Relaxed surfaces of Ca3Al2Te2O12 (I41/acd)

Miller indices refer to the conventional cell with roughly a = 12.4 Å, c = 12.4 Å. A slab's termination, or an adsorbate's site, needn't be the most stable one. Unless it was free, the lattice is the bulk crystal's, which may come from another functional.

A (100) slab (16 Al, 24 Ca, 96 O and 16 Te atoms), relaxed in r2SCAN with the first 56 atoms held:
152
Lattice="12.4187 0 0 0 12.4885 0 0 0 26.7202" pbc="T T F"
Ca 1.527 0 11.301
Al 4.616 0 11.301
Ca 7.736 0 11.301
Al 10.825 0 11.301
Te 3.105 3.122 11.301
Te 9.314 3.122 11.301
Al 1.594 6.244 11.301
Ca 4.683 6.244 11.301
Al 7.803 6.244 11.301
Ca 10.892 6.244 11.301
Te 3.105 9.366 11.301
Te 9.314 9.366 11.301
O 9.716 1.257 11.812
O 1.254 2.54 11.797
O 11.165 3.704 11.797
O 2.702 4.987 11.812
O 8.912 7.502 11.812
O 4.955 8.784 11.797
O 7.463 9.949 11.797
O 3.507 11.231 11.812
O 5.713 0.582 12.555
O 6.705 5.662 12.555
O 0.496 6.826 12.555
O 11.923 11.906 12.555
Ca 6.209 3.122 12.827
Ca 0 9.366 12.827
Al 0 3.122 12.895
Al 6.209 9.366 12.895
O 3.791 2.938 13.001
O 8.628 3.306 13.001
O 2.418 9.182 13.001
O 10 9.551 13.001
O 1.7 0.184 13.719
O 10.719 6.06 13.719
O 4.509 6.429 13.719
O 7.909 12.304 13.719
O 11.908 1.865 14.003
O 0.511 4.38 14.003
O 6.72 8.109 14.003
O 5.698 10.624 14.003
Te 0 0 14.406
Te 6.209 0 14.406
Ca 9.314 1.561 14.406
Ca 3.105 4.683 14.406
Te 0 6.244 14.406
Te 6.209 6.244 14.406
Ca 9.314 7.805 14.406
Ca 3.105 10.927 14.406
O 6.72 1.865 14.808
O 5.698 4.38 14.808
O 11.908 8.109 14.808
O 0.511 10.624 14.808
O 4.509 0.184 15.092
O 7.909 6.06 15.092
O 1.7 6.429 15.092
O 10.719 12.304 15.092
O 10.882 0.054 7.286
O 1.536 6.189 7.288
O 7.745 6.299 7.288
O 4.673 12.434 7.286
O 0.684 1.652 7.845
O 11.734 4.593 7.845
O 5.525 7.896 7.845
O 6.893 10.837 7.845
Te 6.184 0.017 8.311
Ca 3.058 1.389 8.27
Ca 9.36 4.855 8.271
Te 6.233 6.227 8.312
Te 0.024 6.262 8.312
Ca 3.151 7.633 8.271
Ca 9.267 11.1 8.27
Te 12.394 12.471 8.311
O 7.914 0.521 8.798
O 5.516 1.809 8.778
O 6.9 4.435 8.778
O 4.504 5.725 8.802
O 10.713 6.764 8.802
O 0.691 8.054 8.778
O 11.725 10.679 8.778
O 1.705 11.968 8.798
Ca -0.001 3.122 9.49
Ca 6.208 9.367 9.49
O 9.957 2.968 9.567
O 2.461 3.278 9.568
O 8.671 9.211 9.568
O 3.748 9.521 9.567
Al 6.209 3.122 9.686
Al -0.001 9.367 9.686
O 11.927 0.625 10.079
O 0.49 5.619 10.081
O 6.699 6.869 10.081
O 5.718 11.863 10.079
O 3.466 1.221 10.787
O 7.461 2.547 10.829
O 4.957 3.697 10.831
O 8.953 5.025 10.787
O 2.743 7.464 10.787
O 11.166 8.791 10.831
O 1.251 9.941 10.829
O 9.676 11.267 10.787
Al 6.171 3.106 15.947
Al 12.381 9.383 15.947
Ca 12.386 3.033 15.973
O 10.016 3.135 15.952
O 3.806 9.354 15.952
Ca 6.177 9.456 15.973
O 2.251 3.298 16.143
O 8.46 9.19 16.143
O 0.519 0.659 16.193
O 11.922 5.611 16.22
O 5.713 6.878 16.22
O 6.729 11.829 16.193
O 4.856 2.507 16.931
O 11.065 9.982 16.931
O 7.382 3.596 17.128
O 1.173 8.892 17.128
O 8.927 1.167 17.163
O 2.717 11.321 17.163
O 3.694 5.041 17.256
O 9.903 7.447 17.256
Ca 4.65 0.153 17.394
Ca 1.554 6.195 17.392
Ca 7.764 6.293 17.392
Ca 10.859 12.335 17.394
Al 1.506 0.085 17.601
Te 9.25 3.062 17.646
Al 10.827 6.024 17.566
Al 4.617 6.464 17.566
Te 3.041 9.427 17.646
Al 7.716 12.403 17.601
Te 3.197 3.19 17.762
Te 9.406 9.298 17.762
O 9.49 4.954 17.89
O 3.281 7.535 17.89
O 2.673 1.348 18.032
O 8.882 11.141 18.032
O 11.252 2.85 18.249
O 5.043 9.639 18.249
O 6.475 0.519 18.617
O 1.55 3.926 18.599
O 7.759 8.563 18.599
O 0.266 11.969 18.617
O 11.992 5.719 18.843
O 5.783 6.77 18.843
Al 12.306 4.036 18.91
Al 6.097 8.452 18.91
Ca 6.335 2.603 19.17
Ca 0.126 9.885 19.17
O 4.149 3.287 19.329
O 10.358 9.202 19.329
O 8.633 2.816 19.351
O 2.423 9.673 19.351

A (001) slab (16 Al, 24 Ca, 96 O and 16 Te atoms), relaxed in r2SCAN:
152
Lattice="12.4187 0 0 0 12.4187 0 0 0 27.5085" pbc="T T F"
Ca 6.209 9.314 7.429
O 11.985 0.45 7.757
O 0.434 5.759 7.757
O 6.615 7.107 7.897
O 5.804 11.521 7.897
O 7.593 2.459 8.641
O 4.826 3.75 8.641
O 11.082 8.713 8.642
O 1.336 9.915 8.642
Ca 1.419 0.179 8.668
O 3.687 1.183 8.651
O 1.505 2.592 8.714
O 10.913 3.618 8.714
O 8.732 5.026 8.651
Ca 10.999 6.03 8.668
O 2.616 7.405 8.818
O 4.651 8.804 8.824
O 7.768 9.824 8.824
O 9.802 11.222 8.818
Ca 4.723 6.314 8.936
Ca 7.695 12.314 8.936
Al 10.939 0.177 9.021
Al 1.479 6.032 9.021
Al 7.707 6.429 9.028
Al 4.712 12.199 9.028
Te 3.206 3.02 9.122
Te 9.213 3.189 9.122
Te 2.928 9.248 9.219
Te 9.49 9.38 9.219
O 9.686 1.322 9.662
O 2.732 4.887 9.662
O 8.975 7.542 9.682
O 3.444 11.086 9.682
O 5.801 0.441 10.302
O 6.617 5.769 10.302
O 0.395 6.65 10.336
O 12.024 11.978 10.336
Ca 6.209 3.105 10.584
Ca 0 9.314 10.685
O 3.681 2.718 10.962
O 8.737 3.491 10.962
O 2.502 8.961 11.043
O 9.917 9.667 11.043
O 1.841 0.586 11.643
O 10.577 5.623 11.643
O 4.378 6.803 11.583
O 8.041 11.825 11.583
O 11.693 1.742 12.013
O 0.726 4.467 12.013
O 6.934 7.929 11.999
O 5.485 10.699 11.999
Te 0.004 0.049 12.147
Te 12.415 6.16 12.147
Ca 9.308 1.495 12.17
Al 3.13 1.612 12.228
Al 9.289 4.598 12.228
Ca 3.111 4.714 12.17
Te 6.216 6.234 12.15
Te 6.203 12.394 12.15
O 6.915 1.677 12.295
O 5.503 4.532 12.295
Ca 9.347 7.68 12.25
Al 3.094 7.803 12.258
Al 9.325 10.825 12.258
Ca 3.071 10.948 12.25
O 11.734 7.872 12.363
O 0.685 10.756 12.363
O 4.376 0.508 12.777
O 8.043 5.702 12.777
O 1.859 6.684 12.792
O 10.559 11.944 12.792
O 2.623 2.722 13.477
O 9.795 3.487 13.477
O 3.631 8.929 13.472
O 8.787 9.699 13.472
Ca 6.209 9.314 13.748
Ca 0 3.105 13.761
O 0.385 0.527 14.036
O 12.034 5.683 14.036
O 5.827 6.691 14.032
O 6.592 11.937 14.032
O 8.806 1.271 14.732
O 3.612 4.938 14.732
O 9.789 7.455 14.717
O 2.63 11.173 14.717
O 1.442 8.629 15.145
O 10.977 9.999 15.145
O 4.782 2.399 15.214
O 7.637 3.811 15.214
Ca 4.6 0.006 15.338
Al 7.702 0.025 15.28
Ca 1.634 6.243 15.258
Al 4.716 6.184 15.28
Ca 7.818 6.203 15.338
Al 10.907 6.22 15.25
Al 1.511 12.408 15.25
Ca 10.784 12.385 15.258
Te 3.08 3.111 15.358
Te 9.339 3.098 15.358
Te 3.154 9.31 15.362
Te 9.265 9.318 15.362
O 11.034 2.38 15.51
O 1.385 3.829 15.51
O 7.572 8.588 15.496
O 4.847 10.04 15.496
O 2.511 1.273 15.925
O 9.908 4.936 15.925
O 3.691 7.473 15.866
O 8.728 11.155 15.866
O 6.596 0.577 16.547
O 5.823 5.633 16.547
O 12.065 6.812 16.465
O 0.353 11.816 16.465
Ca 0 9.314 16.824
Ca 6.209 3.105 16.924
O 8.873 2.697 17.206
O 3.545 3.513 17.206
O 9.755 8.919 17.173
O 2.664 9.709 17.173
O 10.647 0.339 17.826
O 1.772 5.87 17.826
O 7.992 6.582 17.847
O 4.427 12.046 17.847
Te 12.352 6.386 18.289
Te 0.066 12.242 18.289
Te 6.294 0.101 18.387
Te 6.125 6.108 18.387
Al 9.534 1.607 18.48
Al 2.885 4.602 18.48
Al 9.137 7.835 18.488
Al 3.281 10.793 18.488
Ca 3 1.619 18.572
Ca 9.418 4.591 18.572
O 0.51 1.546 18.684
O 11.909 4.663 18.684
O 10.51 6.698 18.69
O 1.909 11.93 18.69
O 5.696 7.809 18.794
Ca 3.284 7.895 18.84
Ca 9.135 10.733 18.84
O 6.722 10.819 18.794
O 8.131 0.582 18.858
O 5.564 1.721 18.867
O 6.855 4.488 18.867
O 4.288 5.627 18.858
O 0.601 7.978 18.866
O 11.818 10.65 18.866
O 10.211 2.699 19.612
O 2.207 3.51 19.612
O 8.864 8.88 19.751
O 3.555 9.748 19.751
Ca 0 3.105 20.08

A (110) slab (16 Al, 24 Ca, 96 O and 16 Te atoms), relaxed in r2SCAN with the first 78 atoms held:
152
Lattice="10.7751 0 0 -3.5379 10.1777 0 0 0 32.5826" pbc="T T F"
Ca 8.081 0 11.901
Ca 0.925 5.089 11.901
O 1.118 2.81 12.409
O 6.754 3.574 12.437
O 5.871 6.604 12.437
O 0.731 7.368 12.409
Al 4.517 0.619 13.028
Ca 4.528 4.442 12.98
Ca 8.097 5.736 12.98
Al -2.667 9.559 13.028
O 3.499 2.057 13.138
O -1.649 8.12 13.138
O 8.679 1.717 13.379
O 3.946 8.461 13.379
O 6.179 0.98 13.45
O 6.446 9.198 13.45
O 2.364 4.438 14.019
O -0.514 5.739 14.019
Te 1.809 2.544 14.096
Te 7.197 2.544 14.096
Te 0.04 7.633 14.096
Te 5.428 7.633 14.096
O 1.255 0.65 14.173
O 0.595 9.527 14.173
O 8.215 4.109 14.742
O 4.41 6.069 14.742
O 5.715 3.372 14.813
O 6.91 6.806 14.813
O 0.12 3.032 15.054
O 1.73 7.146 15.054
Ca 9.866 0.647 15.212
Al -0.898 4.47 15.164
Al 2.748 5.708 15.164
Ca 2.759 9.531 15.212
O 7.64 1.515 15.755
O 2.5 2.279 15.783
O -0.651 7.898 15.783
O 4.985 8.663 15.755
Ca 2.694 0 16.291
Ca 6.312 5.089 16.291
O 4.91 0.566 16.799
O -0.651 5.008 16.827
O 2.501 5.169 16.827
O -3.061 9.612 16.799
Al 8.068 1.925 17.418
Ca 0.9 3.191 17.371
Ca 0.95 6.987 17.371
Al 4.557 8.252 17.418
O 9.76 1.436 17.529
O 2.865 8.742 17.529
O 7.863 3.614 17.841
O 4.887 3.961 17.77
O 7.738 6.217 17.77
O 4.762 6.564 17.841
O 1.607 1.145 18.41
O 0.243 9.032 18.41
Te 0 0 18.487
Te 5.388 0 18.487
Te -1.769 5.089 18.487
Te 3.619 5.089 18.487
O 6.995 1.145 18.564
O 5.63 9.032 18.564
O 2.475 3.614 19.133
O -0.626 6.564 19.133
O -0.501 3.961 19.203
O 2.35 6.217 19.203
O 4.373 1.436 19.444
O -2.523 8.742 19.444
Al 2.68 1.925 19.555
Ca 6.287 3.191 19.603
Ca 6.337 6.987 19.603
Al -0.83 8.252 19.555
O 4.737 5.008 20.146
O 7.888 5.169 20.146
O 10.298 0.566 20.174
O 2.327 9.612 20.174
Ca 8.081 0 20.682
Ca 0.925 5.089 20.682
Ca 2.694 0 7.879
O 3.982 4.107 8.049
O 8.643 6.071 8.049
O 6.609 0.067 8.228
O 6.016 10.11 8.228
O -0.864 3.576 8.527
O 2.714 6.602 8.527
Ca 8.202 1.833 8.572
Ca 4.423 8.345 8.572
O 4.14 1.209 8.964
O -2.29 8.969 8.964
O 1.111 1.444 9.158
O 0.739 8.734 9.158
Te -1.69 5.093 9.471
Te 3.54 5.085 9.471
O 7.485 3.896 9.592
O 5.14 6.282 9.592
Te 5.418 0.056 9.69
Te 7.207 10.122 9.69
Al 0.179 2.948 9.83
Al 1.671 7.23 9.83
O 1.792 3.863 9.986
O 0.058 6.315 9.986
O 9.731 1.393 10.445
O 2.894 8.785 10.445
O 6.557 1.472 10.474
O 6.068 8.705 10.474
Al 6.33 3.241 10.726
Al 6.295 6.937 10.726
Ca 2.853 2.007 10.768
O 4.607 3.81 10.769
O 8.018 6.368 10.769
Ca -1.003 8.171 10.768
O -0.942 4.137 10.971
O 2.792 6.04 10.971
O 4.305 0.158 11.351
O -2.455 10.02 11.351
O 2.317 1.573 21.213
O -0.467 8.605 21.213
O 8.371 2.289 21.357
O 4.254 7.889 21.357
O 5.701 3.12 21.818
Al 4.513 4.457 21.811
Al 8.112 5.72 21.811
O 6.924 7.057 21.818
Ca 4.491 0.737 21.96
O 0.255 3.367 22.022
O 1.595 6.811 22.022
Ca -2.642 9.44 21.96
O 2.811 4.127 22.1
O -0.961 6.051 22.1
Al 9.93 1.973 22.272
Al 2.695 8.204 22.272
O 6.711 0.747 22.612
O 5.913 9.43 22.612
Te 1.887 2.558 22.903
Te -0.037 7.619 22.903
Te 7.228 2.499 22.998
Te 5.396 7.679 22.998
O 0.553 1.179 23.094
O 7.774 4.539 23.059
O 4.851 5.639 23.059
O 1.296 8.998 23.094
O 3.372 1.803 23.62
O -1.522 8.375 23.62
O 8.977 2.321 23.775
O 3.647 7.857 23.775
Ca -0.668 4.47 23.98
Ca 2.517 5.708 23.98
O 1.433 3.703 24.343
O 0.416 6.474 24.343
O 6.33 2.896 24.547
O 6.295 7.282 24.547
Ca 6.312 5.089 24.748

A (101) slab (16 Al, 24 Ca, 96 O and 16 Te atoms), relaxed in r2SCAN with the first 76 atoms held:
152
Lattice="10.7751 0 0 3.6186 10.1493 0 0 0 32.367" pbc="T T F"
O 7.657 2.44 11.913
Ca 6.232 0.595 12.148
Al 13.415 9.459 12.118
Ca 6.257 4.412 12.166
O 4.656 6.242 12.173
O 11.753 8.912 12.219
O 2.42 1.099 12.347
O 10.069 3.793 12.296
O 10.043 1.018 12.486
O 2.27 3.68 12.632
O 9.253 8.604 12.892
Te 3.538 2.495 13.248
Te 8.925 2.495 13.248
O 7.037 6.496 13.19
Te 5.347 7.569 13.248
Te 10.735 7.569 13.248
O 3.657 8.642 13.307
O 12.217 6.534 13.605
O 4.806 1.309 13.865
O 7.807 3.971 14.011
O 7.782 1.196 14.201
O 4.656 3.89 14.15
Ca 0.819 0.578 14.331
Ca 11.619 4.394 14.349
O 9.717 6.226 14.278
O 6.038 8.896 14.324
Al 8.055 5.679 14.378
O 10.194 2.549 14.584
O 2.395 2.314 14.848
O 4.793 6.686 14.926
O 11.178 8.489 14.971
Ca 6.207 2.509 15.45
Al 4.409 5.059 15.45
Ca 13.404 7.583 15.45
Al 11.605 10.133 15.45
O 13.298 9.984 15.928
O 2.747 5.243 15.974
O 7.67 6.034 16.051
O 8.448 8.916 16.316
Al 2.599 1.833 16.521
O 1.526 0.451 16.622
O 11.022 4.813 16.576
Ca 9.835 6.935 16.569
Ca 6.232 8.193 16.551
O 6.914 0.584 16.699
O 5.426 4.433 16.75
O 4.292 1.492 16.889
O 7.807 3.425 17.035
O 4.015 8.349 17.295
O 12.061 6.97 17.593
O 2.172 3.066 17.71
Te 7.116 5.018 17.651
Te 12.504 5.018 17.651
Te 8.925 10.092 17.651
Te 14.313 10.092 17.651
O 10.217 1.687 18.008
O 6.425 6.611 18.268
O 9.94 8.544 18.414
O 8.806 5.602 18.553
O 7.318 9.452 18.604
Ca 4.397 3.101 18.734
O 3.21 5.223 18.727
O 12.706 9.585 18.681
Ca 8.001 1.842 18.752
Al 11.633 8.203 18.781
O 5.784 1.119 18.987
O 6.562 4.002 19.251
O 11.486 4.792 19.329
O 0.934 0.052 19.374
Ca 11.604 2.452 19.853
Al 9.824 4.977 19.853
Ca 8.026 7.527 19.853
Al 6.245 10.051 19.853
O 3.054 1.547 20.331
O 9.439 3.349 20.377
O 11.838 7.722 20.454
O 7.948 9.978 7.31
O 12.039 3.886 7.377
O 8.751 5.496 7.633
O 10.999 1.313 7.743
Ca 9.849 3.313 7.744
Ca 2.446 1.922 7.801
O 3.456 5.531 8
O 11.402 6.566 8.001
Al 9.727 6.833 7.961
O 4.695 8.565 8.213
O 12.663 9.615 8.247
O 7.738 3.223 8.567
Te 1.821 5.111 8.703
Te 3.616 9.893 8.752
Te 5.19 0.027 8.885
O 4.575 1.854 8.882
Te 7.157 4.975 8.856
O 9.37 8.222 8.9
O 6.714 6.78 9.195
O 2.635 3.467 9.622
O 10.854 4.341 9.693
O 6.734 0.304 9.812
Ca 4.415 6.795 9.803
Ca 11.688 8.232 9.831
O 1.452 0.652 9.861
O 5.535 4.486 9.929
Al 4.346 3.203 9.981
O 12.861 6.241 10.162
O 7.778 9.8 10.425
O 8.185 5.152 10.537
O 13.899 9.077 10.479
Al 9.888 4.992 11.016
Ca 0.993 2.629 11.123
Ca 8.02 7.513 11.131
Al 6.149 10.069 11.066
O 10.255 6.639 11.523
O 4.64 2.67 11.638
O 5.899 8.44 11.586
O 4.074 7.413 20.744
Al 6.175 4.4 20.931
Ca 13.47 9.438 20.948
Ca 2.557 5.67 20.981
O 9.606 6.295 21.011
O 8.072 1.124 21.088
O 4.489 3.9 21.055
O 6.523 8.809 21.072
O 6.425 6.091 21.399
O 9.761 9.093 21.524
O 1.96 3.519 21.642
O 10.559 1.457 21.991
O 7.235 3.6 22.043
Te 3.424 2.495 22.086
Te 8.926 2.575 22.134
Te 10.732 7.522 22.128
Te 5.332 7.593 22.083
O 4.984 1.505 22.298
Al 7.185 0.238 22.573
O 4.293 9.134 22.629
O 12.013 6.355 22.729
O 11.938 8.993 22.803
O 2.471 1.148 23.089
O 9.619 3.934 23.127
Ca 7.993 9.406 23.132
Al 0.771 0.687 23.308
O 4.116 6.475 23.255
Ca 8.027 5.616 23.408
O 8.127 1.576 23.517
O 9.472 7.373 23.495
O 6.524 7.682 23.489
O 3.888 3.497 23.708
Al 4.716 4.998 23.901
O 6.109 0.208 24.029
Ca 6.149 2.437 24.215
Ca 13.536 8.415 24.256
O 6.223 4.712 24.563
O 10.786 0.191 24.758
